Relaxed surfaces of YZn2Ni4 (I4/mmm)

Miller indices refer to the conventional cell with roughly a = 6.3 Å, c = 5.0 Å. A slab's termination, or an adsorbate's site, needn't be the most stable one. Unless it was free, the lattice is the bulk crystal's, which may come from another functional.

A (112) slab (16 Ni, 4 Y and 8 Zn atoms), relaxed in RPBE:
28
Lattice="5.1358 0 0 0 8.96 0 0 0 23.5508" pbc="T T F"
Ni 4.848 0 7.994
Zn 3.814 2.258 8.42
Zn 3.814 6.702 8.42
Y 1.152 4.48 8.58
Ni 1.175 1.752 8.68
Ni 1.175 7.208 8.68
Ni 2.715 0 9.152
Ni 3.604 4.48 9.756
Y 5.084 0 10.708
Zn 2.616 2.264 10.698
Ni 0.018 2.795 10.654
Ni 0.018 6.165 10.654
Zn 2.616 6.696 10.698
Ni 1.499 4.48 11.584
Ni 2.409 0 11.967
Y 3.96 4.48 12.843
Ni 3.89 1.685 12.897
Zn 1.292 2.216 12.853
Zn 1.292 6.744 12.853
Ni 3.89 7.275 12.897
Ni 0.304 0 13.795
Ni 1.193 4.48 14.399
Ni 2.733 2.728 14.871
Ni 2.733 6.232 14.871
Y 2.756 0 14.971
Zn 0.094 2.222 15.131
Zn 0.094 6.738 15.131
Ni 4.196 4.48 15.557

A (112) slab with N added as an adsorbate (1 N, 16 Ni, 4 Y and 8 Zn atoms), relaxed in RPBE with the first 15 atoms held:
29
Lattice="5.1358 0 0 0 8.96 0 0 0 23.5508" pbc="T T F"
Ni 4.848 0 6.744
Zn 3.814 2.258 7.17
Zn 3.814 6.702 7.17
Y 1.152 4.48 7.33
Ni 1.175 1.752 7.43
Ni 1.175 7.208 7.43
Ni 2.715 0 7.902
Ni 3.604 4.48 8.506
Zn 2.616 2.264 9.448
Ni 0.018 2.795 9.404
Ni 0.018 6.165 9.404
Zn 2.616 6.696 9.448
Y 5.084 0 9.458
Ni 1.499 4.48 10.334
Ni 2.409 0 10.717
Ni 3.906 1.688 11.623
Zn 1.316 2.206 11.616
Y 3.943 4.48 11.568
Zn 1.316 6.754 11.616
Ni 3.906 7.272 11.623
Ni 0.298 0 12.558
Ni 1.215 4.48 13.092
Y 2.763 0 13.723
Ni 2.8 2.726 13.661
Ni 2.8 6.234 13.662
Zn 0.11 2.156 13.868
Zn 0.109 6.804 13.867
N 2.703 4.48 14.184
Ni 4.438 4.48 14.479

A (112) slab with N added as an adsorbate (1 N, 16 Ni, 4 Y and 8 Zn atoms), relaxed in RPBE with the first 15 atoms held:
29
Lattice="5.1358 0 0 0 8.96 0 0 0 23.5508" pbc="T T F"
Ni 4.848 0 6.744
Zn 3.814 2.258 7.17
Zn 3.814 6.702 7.17
Y 1.152 4.48 7.33
Ni 1.175 1.752 7.43
Ni 1.175 7.208 7.43
Ni 2.715 0 7.902
Ni 3.604 4.48 8.506
Zn 2.616 2.264 9.448
Ni 0.018 2.795 9.404
Ni 0.018 6.165 9.404
Zn 2.616 6.696 9.448
Y 5.084 0 9.458
Ni 1.499 4.48 10.334
Ni 2.409 0 10.717
Y 3.944 4.446 11.613
Zn 1.304 6.782 11.602
Ni 3.87 7.224 11.646
Ni 3.898 1.702 11.652
Zn 1.329 2.191 11.659
Ni 0.264 8.941 12.52
Ni 1.282 4.57 12.857
Ni 2.833 6.122 13.705
Y 2.714 8.952 13.654
Zn 5.075 1.996 13.938
Zn 0.08 6.796 13.861
Ni 2.666 2.924 13.98
N 1.097 3.646 14.466
Ni 4.602 4.433 14.489
